Relaxed structures from a DFT study of EtI adsorbed on bare TiN(100)

They can include metastable forms and reference structures, such as a clean host or a free molecule. Learned potentials proposed many of the starting structures, and made any amorphous part.

A slab (C2H5IN52Ti52), relaxed in r2SCAN+rVV10 with the first 52 atoms held:
112
Lattice="10.77 0 0 0 10.77 0 0 0 27" pbc="T T F"
N 0 0 5
Ti 2.071 0.414 5
N 4.142 0.828 5
Ti 6.213 1.243 5
N 8.285 1.657 5
Ti 10.356 2.071 5
N 1.657 2.485 5
Ti 3.728 2.9 5
N 5.799 3.314 5
Ti 7.87 3.728 5
N 9.941 4.142 5
Ti 1.243 4.557 5
N 3.314 4.971 5
Ti 5.385 5.385 5
N 7.456 5.799 5
Ti 9.527 6.213 5
N 0.828 6.628 5
Ti 2.9 7.042 5
N 4.971 7.456 5
Ti 7.042 7.87 5
N 9.113 8.285 5
Ti 0.414 8.699 5
N 2.485 9.113 5
Ti 4.557 9.527 5
N 6.628 9.941 5
Ti 8.699 10.356 5
Ti 0 0 7.112
N 2.071 0.414 7.112
Ti 4.142 0.828 7.112
N 6.213 1.243 7.112
Ti 8.285 1.657 7.112
N 10.356 2.071 7.112
Ti 1.657 2.485 7.112
N 3.728 2.9 7.112
Ti 5.799 3.314 7.112
N 7.87 3.728 7.112
Ti 9.941 4.142 7.112
N 1.243 4.557 7.112
Ti 3.314 4.971 7.112
N 5.385 5.385 7.112
Ti 7.456 5.799 7.112
N 9.527 6.213 7.112
Ti 0.828 6.628 7.112
N 2.9 7.042 7.112
Ti 4.971 7.456 7.112
N 7.042 7.87 7.112
Ti 9.113 8.285 7.112
N 0.414 8.699 7.112
Ti 2.485 9.113 7.112
N 4.557 9.527 7.112
Ti 6.628 9.941 7.112
N 8.699 10.356 7.112
Ti 2.072 0.413 9.22
N 4.143 0.828 9.238
Ti 6.214 1.243 9.22
N 8.285 1.655 9.239
Ti 10.357 2.068 9.218
N 1.657 2.485 9.239
Ti 3.728 2.9 9.221
N 5.8 3.314 9.238
Ti 7.87 3.732 9.221
N 9.941 4.144 9.238
Ti 1.242 4.557 9.221
N 3.313 4.972 9.239
Ti 5.385 5.385 9.222
N 7.456 5.801 9.235
Ti 9.525 6.225 9.229
N 0.827 6.628 9.24
Ti 2.897 7.042 9.219
N 4.972 7.457 9.239
Ti 7.053 7.872 9.233
N 9.113 8.285 9.241
Ti 0.403 8.696 9.232
N 2.483 9.112 9.24
Ti 4.559 9.528 9.219
N 6.629 9.941 9.24
Ti 8.701 10.344 9.226
N 0 10.769 9.241
Ti 0.002 0.005 11.231
Ti 4.141 0.827 11.229
Ti 8.286 1.658 11.228
Ti 1.657 2.486 11.229
Ti 5.799 3.312 11.228
Ti 9.944 4.14 11.226
Ti 3.314 4.971 11.23
Ti 7.454 5.794 11.227
Ti 0.83 6.626 11.232
Ti 4.966 7.457 11.226
Ti 2.485 9.112 11.23
Ti 6.627 9.947 11.23
Ti 9.115 8.287 11.286
N 2.072 0.415 11.383
N 6.213 1.244 11.383
N 10.357 2.072 11.383
N 3.728 2.899 11.384
N 7.87 3.727 11.384
N 1.244 4.555 11.383
N 5.383 5.385 11.388
N 9.53 6.203 11.369
N 2.9 7.041 11.384
N 7.032 7.868 11.381
N 0.426 8.701 11.381
N 4.557 9.528 11.386
N 8.696 10.367 11.363
H 7.937 5.479 13.734
H 6.647 7.684 13.946
I 9.168 8.341 14.355
H 6.486 5.316 14.733
C 7.465 5.8 14.669
C 7.29 7.294 14.734
H 8.091 5.43 15.482
H 6.968 7.653 15.707

A slab (C2H5IN52Ti52), relaxed in r2SCAN+rVV10 with the first 52 atoms held:
112
Lattice="10.77 0 0 0 10.77 0 0 0 27" pbc="T T F"
N 0 0 5
Ti 2.071 0.414 5
N 4.142 0.828 5
Ti 6.213 1.243 5
N 8.285 1.657 5
Ti 10.356 2.071 5
N 1.657 2.485 5
Ti 3.728 2.9 5
N 5.799 3.314 5
Ti 7.87 3.728 5
N 9.941 4.142 5
Ti 1.243 4.557 5
N 3.314 4.971 5
Ti 5.385 5.385 5
N 7.456 5.799 5
Ti 9.527 6.213 5
N 0.828 6.628 5
Ti 2.9 7.042 5
N 4.971 7.456 5
Ti 7.042 7.87 5
N 9.113 8.285 5
Ti 0.414 8.699 5
N 2.485 9.113 5
Ti 4.557 9.527 5
N 6.628 9.941 5
Ti 8.699 10.356 5
Ti 0 0 7.112
N 2.071 0.414 7.112
Ti 4.142 0.828 7.112
N 6.213 1.243 7.112
Ti 8.285 1.657 7.112
N 10.356 2.071 7.112
Ti 1.657 2.485 7.112
N 3.728 2.9 7.112
Ti 5.799 3.314 7.112
N 7.87 3.728 7.112
Ti 9.941 4.142 7.112
N 1.243 4.557 7.112
Ti 3.314 4.971 7.112
N 5.385 5.385 7.112
Ti 7.456 5.799 7.112
N 9.527 6.213 7.112
Ti 0.828 6.628 7.112
N 2.9 7.042 7.112
Ti 4.971 7.456 7.112
N 7.042 7.87 7.112
Ti 9.113 8.285 7.112
N 0.414 8.699 7.112
Ti 2.485 9.113 7.112
N 4.557 9.527 7.112
Ti 6.628 9.941 7.112
N 8.699 10.356 7.112
Ti 2.071 0.412 9.22
N 4.142 0.828 9.239
Ti 6.213 1.243 9.221
N 8.285 1.657 9.239
Ti 10.355 2.073 9.218
N 1.656 2.487 9.239
Ti 3.728 2.9 9.221
N 5.798 3.315 9.239
Ti 7.869 3.729 9.22
N 9.941 4.143 9.242
Ti 1.241 4.568 9.229
N 3.312 4.971 9.24
Ti 5.382 5.385 9.221
N 7.458 5.8 9.24
Ti 9.538 6.216 9.23
N 0.828 6.627 9.24
Ti 2.888 7.039 9.23
N 4.969 7.456 9.237
Ti 7.045 7.87 9.22
N 9.114 8.284 9.24
Ti 0.415 8.687 9.229
N 2.486 9.112 9.234
Ti 4.558 9.526 9.221
N 6.628 9.941 9.239
Ti 8.7 10.355 9.222
N 0.001 10.768 9.239
Ti 10.769 0.003 11.228
Ti 4.142 0.83 11.23
Ti 8.284 1.656 11.23
Ti 1.657 2.485 11.229
Ti 5.8 3.315 11.23
Ti 9.938 4.137 11.231
Ti 3.314 4.968 11.231
Ti 7.455 5.801 11.229
Ti 4.974 7.456 11.226
Ti 9.113 8.285 11.233
Ti 2.489 9.117 11.221
Ti 6.627 9.941 11.23
Ti 0.826 6.623 11.285
N 2.072 0.415 11.386
N 6.213 1.243 11.384
N 10.354 2.07 11.384
N 3.728 2.898 11.383
N 7.869 3.727 11.383
N 1.245 4.545 11.371
N 5.384 5.385 11.386
N 9.515 6.211 11.373
N 2.908 7.046 11.373
N 7.042 7.871 11.384
N 0.414 8.709 11.374
N 4.557 9.528 11.387
N 8.698 10.357 11.383
H 1.97 8.944 13.839
H 3.862 7.229 13.918
I 0.766 6.642 14.349
C 2.157 8.289 14.692
C 3.579 7.806 14.801
H 4.249 8.669 14.874
H 1.79 8.773 15.595
H 3.722 7.181 15.682

A slab (C2H5IN52Ti52), relaxed in r2SCAN+rVV10 with the first 52 atoms held:
112
Lattice="10.77 0 0 0 10.77 0 0 0 27" pbc="T T F"
N 0 0 5
Ti 2.071 0.414 5
N 4.142 0.828 5
Ti 6.213 1.243 5
N 8.285 1.657 5
Ti 10.356 2.071 5
N 1.657 2.485 5
Ti 3.728 2.9 5
N 5.799 3.314 5
Ti 7.87 3.728 5
N 9.941 4.142 5
Ti 1.243 4.557 5
N 3.314 4.971 5
Ti 5.385 5.385 5
N 7.456 5.799 5
Ti 9.527 6.213 5
N 0.828 6.628 5
Ti 2.9 7.042 5
N 4.971 7.456 5
Ti 7.042 7.87 5
N 9.113 8.285 5
Ti 0.414 8.699 5
N 2.485 9.113 5
Ti 4.557 9.527 5
N 6.628 9.941 5
Ti 8.699 10.356 5
Ti 0 0 7.112
N 2.071 0.414 7.112
Ti 4.142 0.828 7.112
N 6.213 1.243 7.112
Ti 8.285 1.657 7.112
N 10.356 2.071 7.112
Ti 1.657 2.485 7.112
N 3.728 2.9 7.112
Ti 5.799 3.314 7.112
N 7.87 3.728 7.112
Ti 9.941 4.142 7.112
N 1.243 4.557 7.112
Ti 3.314 4.971 7.112
N 5.385 5.385 7.112
Ti 7.456 5.799 7.112
N 9.527 6.213 7.112
Ti 0.828 6.628 7.112
N 2.9 7.042 7.112
Ti 4.971 7.456 7.112
N 7.042 7.87 7.112
Ti 9.113 8.285 7.112
N 0.414 8.699 7.112
Ti 2.485 9.113 7.112
N 4.557 9.527 7.112
Ti 6.628 9.941 7.112
N 8.699 10.356 7.112
N 10.768 -0.001 9.239
Ti 2.073 0.415 9.218
N 4.143 0.829 9.242
Ti 6.216 1.232 9.231
N 8.284 1.655 9.24
Ti 10.355 2.07 9.222
N 1.657 2.485 9.239
Ti 3.729 2.901 9.22
N 5.8 3.312 9.24
Ti 7.87 3.725 9.22
N 9.941 4.141 9.239
Ti 1.243 4.556 9.221
N 3.314 4.971 9.239
Ti 5.385 5.387 9.221
N 7.456 5.8 9.237
Ti 9.526 6.212 9.222
N 0.828 6.628 9.239
Ti 2.899 7.042 9.221
N 4.971 7.457 9.239
Ti 7.039 7.882 9.23
N 9.112 8.284 9.235
Ti 0.412 8.699 9.22
N 2.487 9.114 9.239
Ti 4.568 9.53 9.228
N 6.627 9.942 9.24
Ti 8.687 10.355 9.228
Ti 0.002 0.001 11.228
Ti 4.137 0.831 11.231
Ti 8.285 1.657 11.233
Ti 1.656 2.485 11.23
Ti 5.801 3.314 11.23
Ti 9.941 4.143 11.23
Ti 3.315 4.97 11.23
Ti 7.456 5.796 11.226
Ti 0.83 6.628 11.23
Ti 4.967 7.456 11.229
Ti 9.117 8.282 11.221
Ti 2.484 9.114 11.229
Ti 6.623 9.943 11.285
N 2.07 0.415 11.384
N 6.211 1.255 11.377
N 10.357 2.071 11.383
N 3.727 2.901 11.383
N 7.871 3.728 11.385
N 1.243 4.556 11.384
N 5.385 5.386 11.387
N 9.527 6.212 11.388
N 2.898 7.042 11.383
N 7.046 7.861 11.371
N 0.415 8.698 11.385
N 4.545 9.524 11.369
N 8.709 10.355 11.373
H 6.913 6.843 13.872
H 8.813 8.539 13.891
I 6.637 9.983 14.35
C 8.113 8.417 14.72
C 7.479 7.053 14.782
H 8.264 6.296 14.881
H 6.804 6.963 15.633
H 8.6 8.716 15.644

A slab (C2H5IN52Ti52), relaxed in r2SCAN+rVV10 with the first 52 atoms held:
112
Lattice="10.77 0 0 0 10.77 0 0 0 27" pbc="T T F"
N 0 0 5
Ti 2.071 0.414 5
N 4.142 0.828 5
Ti 6.213 1.243 5
N 8.285 1.657 5
Ti 10.356 2.071 5
N 1.657 2.485 5
Ti 3.728 2.9 5
N 5.799 3.314 5
Ti 7.87 3.728 5
N 9.941 4.142 5
Ti 1.243 4.557 5
N 3.314 4.971 5
Ti 5.385 5.385 5
N 7.456 5.799 5
Ti 9.527 6.213 5
N 0.828 6.628 5
Ti 2.9 7.042 5
N 4.971 7.456 5
Ti 7.042 7.87 5
N 9.113 8.285 5
Ti 0.414 8.699 5
N 2.485 9.113 5
Ti 4.557 9.527 5
N 6.628 9.941 5
Ti 8.699 10.356 5
Ti 0 0 7.112
N 2.071 0.414 7.112
Ti 4.142 0.828 7.112
N 6.213 1.243 7.112
Ti 8.285 1.657 7.112
N 10.356 2.071 7.112
Ti 1.657 2.485 7.112
N 3.728 2.9 7.112
Ti 5.799 3.314 7.112
N 7.87 3.728 7.112
Ti 9.941 4.142 7.112
N 1.243 4.557 7.112
Ti 3.314 4.971 7.112
N 5.385 5.385 7.112
Ti 7.456 5.799 7.112
N 9.527 6.213 7.112
Ti 0.828 6.628 7.112
N 2.9 7.042 7.112
Ti 4.971 7.456 7.112
N 7.042 7.87 7.112
Ti 9.113 8.285 7.112
N 0.414 8.699 7.112
Ti 2.485 9.113 7.112
N 4.557 9.527 7.112
Ti 6.628 9.941 7.112
N 8.699 10.356 7.112
N 0 0 9.241
Ti 2.059 0.415 9.232
N 4.141 0.828 9.238
Ti 6.216 1.243 9.218
N 8.287 1.657 9.24
Ti 10.36 2.06 9.231
N 1.657 2.484 9.236
Ti 3.725 2.898 9.225
N 5.799 3.313 9.239
Ti 7.871 3.727 9.22
N 9.942 4.141 9.237
Ti 1.243 4.551 9.223
N 3.313 4.97 9.239
Ti 5.385 5.385 9.221
N 7.456 5.799 9.239
Ti 9.527 6.216 9.218
N 0.828 6.629 9.24
Ti 2.899 7.041 9.221
N 4.97 7.456 9.238
Ti 7.041 7.871 9.22
N 9.114 8.287 9.243
Ti 0.413 8.711 9.229
N 2.484 9.114 9.24
Ti 4.554 9.527 9.219
N 6.63 9.942 9.239
Ti 8.71 10.359 9.231
Ti 4.147 0.825 11.224
Ti 8.283 1.657 11.232
Ti 1.657 2.487 11.236
Ti 5.799 3.313 11.229
Ti 9.937 4.146 11.224
Ti 3.314 4.972 11.229
Ti 7.455 5.799 11.229
Ti 0.829 6.628 11.229
Ti 4.972 7.457 11.229
Ti 9.11 8.279 11.233
Ti 2.485 9.111 11.232
Ti 6.629 9.943 11.229
Ti 0.002 0.001 11.287
N 2.084 0.413 11.372
N 6.213 1.243 11.383
N 10.35 2.083 11.369
N 3.731 2.9 11.385
N 7.869 3.73 11.383
N 1.242 4.558 11.385
N 5.385 5.385 11.384
N 9.526 6.213 11.383
N 2.9 7.04 11.383
N 7.041 7.869 11.383
N 0.419 8.687 11.368
N 4.558 9.526 11.383
N 8.685 10.355 11.37
H 2.279 1.85 13.707
H 0.81 2.86 13.819
I 10.562 10.579 14.315
C 1.582 2.34 14.394
H 2.147 3.095 14.949
C 0.982 1.347 15.353
H 1.726 0.772 15.897
H 0.272 1.791 16.044

A slab (C2H5IN52Ti52), relaxed in rev-vdW-DF2 with the first 52 atoms held:
112
Lattice="10.7851 0 0 0 10.7851 0 0 0 27.0378" pbc="T T F"
N 0 0 5.007
Ti 2.074 0.415 5.007
N 4.148 0.829 5.007
Ti 6.222 1.245 5.007
N 8.297 1.659 5.007
Ti 10.37 2.074 5.007
N 1.659 2.489 5.007
Ti 3.733 2.904 5.007
N 5.807 3.319 5.007
Ti 7.881 3.733 5.007
N 9.955 4.148 5.007
Ti 1.245 4.563 5.007
N 3.319 4.978 5.007
Ti 5.393 5.393 5.007
N 7.466 5.807 5.007
Ti 9.54 6.222 5.007
N 0.829 6.637 5.007
Ti 2.904 7.052 5.007
N 4.978 7.466 5.007
Ti 7.052 7.881 5.007
N 9.126 8.297 5.007
Ti 0.415 8.711 5.007
N 2.489 9.126 5.007
Ti 4.563 9.54 5.007
N 6.637 9.955 5.007
Ti 8.711 10.37 5.007
Ti 0 0 7.122
N 2.074 0.415 7.122
Ti 4.148 0.829 7.122
N 6.222 1.245 7.122
Ti 8.297 1.659 7.122
N 10.37 2.074 7.122
Ti 1.659 2.489 7.122
N 3.733 2.904 7.122
Ti 5.807 3.319 7.122
N 7.881 3.733 7.122
Ti 9.955 4.148 7.122
N 1.245 4.563 7.122
Ti 3.319 4.978 7.122
N 5.393 5.393 7.122
Ti 7.466 5.807 7.122
N 9.54 6.222 7.122
Ti 0.829 6.637 7.122
N 2.904 7.052 7.122
Ti 4.978 7.466 7.122
N 7.052 7.881 7.122
Ti 9.126 8.297 7.122
N 0.415 8.711 7.122
Ti 2.489 9.126 7.122
N 4.563 9.54 7.122
Ti 6.637 9.955 7.122
N 8.711 10.37 7.122
Ti 2.073 0.414 9.23
Ti 6.223 1.245 9.229
Ti 10.37 2.071 9.228
Ti 3.733 2.903 9.23
Ti 7.881 3.735 9.229
Ti 1.244 4.562 9.231
Ti 5.392 5.393 9.23
Ti 9.539 6.233 9.242
N 0.828 6.637 9.248
Ti 2.901 7.052 9.23
Ti 7.063 7.884 9.236
Ti 0.403 8.709 9.238
Ti 4.566 9.541 9.228
Ti 8.713 10.359 9.241
N 4.148 0.829 9.252
N 8.297 1.657 9.253
N 1.659 2.489 9.253
N 5.808 3.319 9.252
N 9.955 4.15 9.252
N 3.318 4.978 9.252
N 7.467 5.808 9.253
N 4.979 7.467 9.253
N 9.126 8.296 9.252
N 2.487 9.126 9.252
N 6.638 9.956 9.254
N 0 10.784 9.253
Ti 0.002 0.002 11.246
Ti 4.147 0.83 11.244
Ti 8.297 1.659 11.245
Ti 1.659 2.489 11.245
Ti 5.808 3.317 11.245
Ti 9.954 4.144 11.241
Ti 3.321 4.978 11.243
Ti 7.462 5.806 11.245
Ti 0.835 6.635 11.239
Ti 4.977 7.467 11.243
Ti 2.491 9.128 11.241
Ti 6.632 9.958 11.245
Ti 9.124 8.297 11.297
N 2.075 0.416 11.397
N 6.221 1.246 11.397
N 10.371 2.074 11.398
N 3.734 2.904 11.398
N 7.881 3.734 11.4
N 1.245 4.562 11.401
N 5.391 5.392 11.398
N 9.544 6.213 11.398
N 2.905 7.051 11.398
N 7.041 7.879 11.379
N 0.425 8.714 11.384
N 4.562 9.542 11.397
N 8.709 10.382 11.396
H 1.2 7.134 13.834
H 9.77 5.853 14.016
I 9.069 8.39 14.364
C 10.132 6.52 14.808
C 0.845 6.71 14.788
H 1.339 5.733 14.923
H 1.184 7.384 15.588
H 9.741 6.211 15.783

A slab (C2H5IN52Ti52), relaxed in vdW-DF2 with the first 52 atoms held:
112
Lattice="11.0371 0 0 0 11.0371 0 0 0 27.6696" pbc="T T F"
N 0 0 5.124
Ti 2.122 0.424 5.124
N 4.245 0.849 5.124
Ti 6.367 1.274 5.124
N 8.491 1.698 5.124
Ti 10.613 2.122 5.124
N 1.698 2.547 5.124
Ti 3.821 2.972 5.124
N 5.943 3.396 5.124
Ti 8.065 3.821 5.124
N 10.188 4.245 5.124
Ti 1.274 4.67 5.124
N 3.396 5.094 5.124
Ti 5.519 5.519 5.124
N 7.641 5.943 5.124
Ti 9.763 6.367 5.124
N 0.849 6.792 5.124
Ti 2.972 7.217 5.124
N 5.094 7.641 5.124
Ti 7.217 8.065 5.124
N 9.339 8.491 5.124
Ti 0.424 8.915 5.124
N 2.547 9.339 5.124
Ti 4.67 9.763 5.124
N 6.792 10.188 5.124
Ti 8.915 10.613 5.124
Ti 0 0 7.288
N 2.122 0.424 7.288
Ti 4.245 0.849 7.288
N 6.367 1.274 7.288
Ti 8.491 1.698 7.288
N 10.613 2.122 7.288
Ti 1.698 2.547 7.288
N 3.821 2.972 7.288
Ti 5.943 3.396 7.288
N 8.065 3.821 7.288
Ti 10.188 4.245 7.288
N 1.274 4.67 7.288
Ti 3.396 5.094 7.288
N 5.519 5.519 7.288
Ti 7.641 5.943 7.288
N 9.763 6.367 7.288
Ti 0.849 6.792 7.288
N 2.972 7.217 7.288
Ti 5.094 7.641 7.288
N 7.217 8.065 7.288
Ti 9.339 8.491 7.288
N 0.424 8.915 7.288
Ti 2.547 9.339 7.288
N 4.67 9.763 7.288
Ti 6.792 10.188 7.288
N 8.915 10.613 7.288
Ti 2.122 0.424 9.448
Ti 6.369 1.274 9.447
Ti 10.612 2.119 9.446
Ti 3.821 2.971 9.448
Ti 8.066 3.823 9.446
Ti 1.273 4.668 9.449
Ti 5.518 5.519 9.448
Ti 2.968 7.217 9.447
Ti 4.673 9.764 9.445
N 0 -0.001 9.48
N 4.245 0.849 9.479
N 8.491 1.696 9.481
N 1.697 2.547 9.48
N 5.944 3.396 9.479
N 10.187 4.246 9.48
N 3.396 5.094 9.479
N 7.641 5.944 9.48
Ti 9.761 6.38 9.462
N 0.848 6.792 9.474
N 5.096 7.642 9.481
Ti 7.23 8.068 9.457
N 9.339 8.49 9.479
Ti 0.41 8.912 9.459
N 2.546 9.339 9.479
N 6.793 10.188 9.481
Ti 8.917 10.599 9.46
Ti 0.002 0.003 11.516
Ti 4.243 0.849 11.515
Ti 8.492 1.697 11.516
Ti 1.697 2.548 11.516
Ti 5.945 3.393 11.515
Ti 10.186 4.242 11.513
Ti 3.4 5.094 11.514
Ti 7.635 5.94 11.514
Ti 0.856 6.789 11.507
Ti 5.094 7.643 11.514
Ti 2.549 9.341 11.512
Ti 6.786 10.192 11.516
N 7.206 8.063 11.637
Ti 9.337 8.491 11.568
N 0.435 8.916 11.641
N 2.124 0.425 11.652
N 6.366 1.274 11.652
N 10.613 2.123 11.653
N 3.821 2.972 11.653
N 8.065 3.821 11.655
N 1.274 4.669 11.656
N 5.518 5.518 11.653
N 9.767 6.358 11.655
N 2.972 7.216 11.654
N 4.668 9.764 11.652
N 8.913 10.623 11.65
H 1.191 7.196 14.318
H 9.98 5.991 14.454
I 9.278 8.58 14.83
C 10.343 6.628 15.257
C 0.817 6.796 15.265
H 1.285 5.817 15.419
H 1.146 7.464 16.062
H 9.932 6.322 16.214
